Relaxed surfaces of Zr3O (R-3c)

Miller indices refer to the conventional cell with roughly a = 5.6 Å, c = 15.6 Å. A slab's termination, or an adsorbate's site, needn't be the most stable one. Unless it was free, the lattice is the bulk crystal's, which may come from another functional.

A (11-23) slab with F added as an adsorbate (FO16Zr48), relaxed in r2SCAN with the first 33 atoms held:
65
Lattice="9.7968 0 0 -3.2656 11.8284 0 0 0 24.9352" pbc="T T F"
O 6.561 5.051 6.507
Zr 6.693 6.975 7.245
O 0.078 2.687 7.319
Zr 1.688 1.146 7.412
Zr 4.946 1.076 7.387
Zr 8.236 1.088 7.403
O -1.593 8.647 7.351
Zr 8.198 4.247 7.535
Zr 3.301 7.019 7.463
Zr 0.007 7.052 7.459
Zr 5 4.367 7.704
Zr 3.282 10.262 7.744
Zr 1.546 4.307 7.797
Zr -0.085 10.243 7.769
Zr 6.591 10.274 7.864
O 3.276 0.425 8.743
O 1.601 6.311 8.772
Zr -0.025 2.41 9.726
Zr 3.345 2.47 9.735
Zr 6.563 2.498 9.731
Zr 1.666 8.383 9.737
Zr -1.64 8.378 9.756
Zr 4.872 8.387 9.773
O 4.914 4.076 9.94
O 3.276 9.983 9.967
Zr 1.635 11.541 10.127
Zr 0.004 5.624 10.229
Zr 3.247 5.617 10.158
Zr 6.494 5.702 10.187
Zr -1.547 11.588 10.224
Zr 4.839 11.579 10.241
O 8.168 1.781 11.237
O 6.527 7.686 11.198
Zr 4.897 3.839 12.207
Zr 8.2 3.768 12.239
Zr 3.187 9.715 12.23
Zr 6.595 9.713 12.197
Zr 1.649 3.853 12.276
Zr -0.008 9.77 12.326
O -0.023 5.393 12.489
O -1.636 11.317 12.463
Zr 0.023 1.081 12.655
Zr 3.225 1.08 12.709
Zr 6.539 1.098 12.674
Zr -1.675 6.954 12.682
Zr 1.547 7 12.724
Zr 4.918 7.052 12.703
O 3.291 3.147 13.661
O 1.618 9.054 13.699
Zr 4.865 11.027 14.536
Zr 3.338 5.148 14.625
Zr -0.118 5.118 14.724
Zr -1.745 11.038 14.686
Zr 1.739 11.064 14.69
Zr 6.49 5.231 14.888
Zr 1.594 2.442 14.982
Zr 4.882 2.398 14.972
Zr -0.136 8.372 15.028
O 6.484 0.82 15.082
O 4.8 6.781 15.099
Zr 3.215 8.283 15.076
Zr 6.431 8.385 15.061
Zr 8.001 2.483 15.183
O 8.121 4.405 15.909
F 1.556 9.207 16.207

A (11-23) slab with S added as an adsorbate (O16SZr48), relaxed in r2SCAN with the first 33 atoms held:
65
Lattice="9.7968 0 0 -3.2656 11.8284 0 0 0 24.9352" pbc="T T F"
O 6.561 5.051 6.507
Zr 6.693 6.975 7.245
O 0.078 2.687 7.319
Zr 1.688 1.146 7.412
Zr 4.946 1.076 7.387
Zr 8.236 1.088 7.403
O -1.593 8.647 7.351
Zr 8.198 4.247 7.535
Zr 3.301 7.019 7.463
Zr 0.007 7.052 7.459
Zr 5 4.367 7.704
Zr 3.282 10.262 7.744
Zr 1.546 4.307 7.797
Zr -0.085 10.243 7.769
Zr 6.591 10.274 7.864
O 3.276 0.425 8.743
O 1.601 6.311 8.772
Zr -0.025 2.41 9.726
Zr 3.345 2.47 9.735
Zr 6.563 2.498 9.731
Zr 1.666 8.383 9.737
Zr -1.64 8.378 9.756
Zr 4.872 8.387 9.773
O 4.914 4.076 9.94
O 3.276 9.983 9.967
Zr 1.635 11.541 10.127
Zr 0.004 5.624 10.229
Zr 3.247 5.617 10.158
Zr 6.494 5.702 10.187
Zr -1.547 11.588 10.224
Zr 4.839 11.579 10.241
O 8.168 1.781 11.237
O 6.527 7.686 11.198
Zr 4.886 3.84 12.196
Zr 8.206 3.766 12.25
Zr 3.183 9.715 12.205
Zr 6.592 9.715 12.217
Zr 1.649 3.843 12.265
Zr -0.003 9.748 12.318
O -0.013 5.388 12.495
O -1.643 11.317 12.476
Zr 0.029 1.078 12.659
Zr 3.241 1.083 12.691
Zr 6.549 1.097 12.682
Zr -1.656 6.974 12.726
Zr 1.562 6.984 12.692
Zr 4.929 7.039 12.692
O 3.296 3.145 13.656
O 1.641 9.032 13.676
Zr 3.347 5.155 14.619
Zr 4.805 11.008 14.554
Zr 1.732 11.05 14.641
Zr -0.104 5.089 14.727
Zr -1.624 11.059 14.692
Zr 6.494 5.175 14.873
Zr 4.899 2.411 14.965
Zr 1.595 2.459 14.967
Zr 3.241 8.33 15.016
O 6.508 0.821 15.084
O 4.818 6.76 15.097
Zr 6.444 8.299 15.102
Zr 0.063 8.362 15.107
Zr 8.021 2.492 15.202
O 8.134 4.424 15.936
S -1.685 9.33 16.642

A (11-23) slab with S added as an adsorbate (O16SZr48), relaxed in r2SCAN with the first 33 atoms held:
65
Lattice="9.7968 0 0 -3.2656 11.8284 0 0 0 24.9352" pbc="T T F"
O 6.561 5.051 6.507
Zr 6.693 6.975 7.245
O 0.078 2.687 7.319
Zr 1.688 1.146 7.412
Zr 4.946 1.076 7.387
Zr 8.236 1.088 7.403
O -1.593 8.647 7.351
Zr 8.198 4.247 7.535
Zr 3.301 7.019 7.463
Zr 0.007 7.052 7.459
Zr 5 4.367 7.704
Zr 3.282 10.262 7.744
Zr 1.546 4.307 7.797
Zr -0.085 10.243 7.769
Zr 6.591 10.274 7.864
O 3.276 0.425 8.743
O 1.601 6.311 8.772
Zr -0.025 2.41 9.726
Zr 3.345 2.47 9.735
Zr 6.563 2.498 9.731
Zr 1.666 8.383 9.737
Zr -1.64 8.378 9.756
Zr 4.872 8.387 9.773
O 4.914 4.076 9.94
O 3.276 9.983 9.967
Zr 1.635 11.541 10.127
Zr 0.004 5.624 10.229
Zr 3.247 5.617 10.158
Zr 6.494 5.702 10.187
Zr -1.547 11.588 10.224
Zr 4.839 11.579 10.241
O 8.168 1.781 11.237
O 6.527 7.686 11.198
Zr 4.903 3.844 12.198
Zr 8.202 3.771 12.239
Zr 3.174 9.712 12.202
Zr 6.57 9.709 12.198
Zr 1.645 3.843 12.265
Zr -0.003 9.734 12.297
O -0.014 5.387 12.491
O -1.659 11.3 12.473
Zr 0.001 1.066 12.699
Zr 3.24 1.074 12.7
Zr 6.54 1.093 12.684
Zr -1.661 6.972 12.703
Zr 1.562 6.989 12.69
Zr 4.93 7.049 12.701
O 3.307 3.175 13.637
O 1.628 9.027 13.683
Zr 3.365 5.181 14.629
Zr -0.091 5.108 14.724
Zr -1.594 10.976 14.681
Zr 1.685 11.039 14.651
Zr 4.786 11.028 14.658
Zr 6.508 5.235 14.896
Zr 4.887 2.427 14.977
Zr 1.717 2.499 15.013
Zr 3.23 8.33 15.013
Zr 6.484 8.353 15.002
O 6.438 0.832 15.093
O 4.829 6.79 15.111
Zr 0.006 8.366 15.08
Zr 7.986 2.493 15.194
S -0.005 0.763 15.805
O 8.148 4.442 15.913
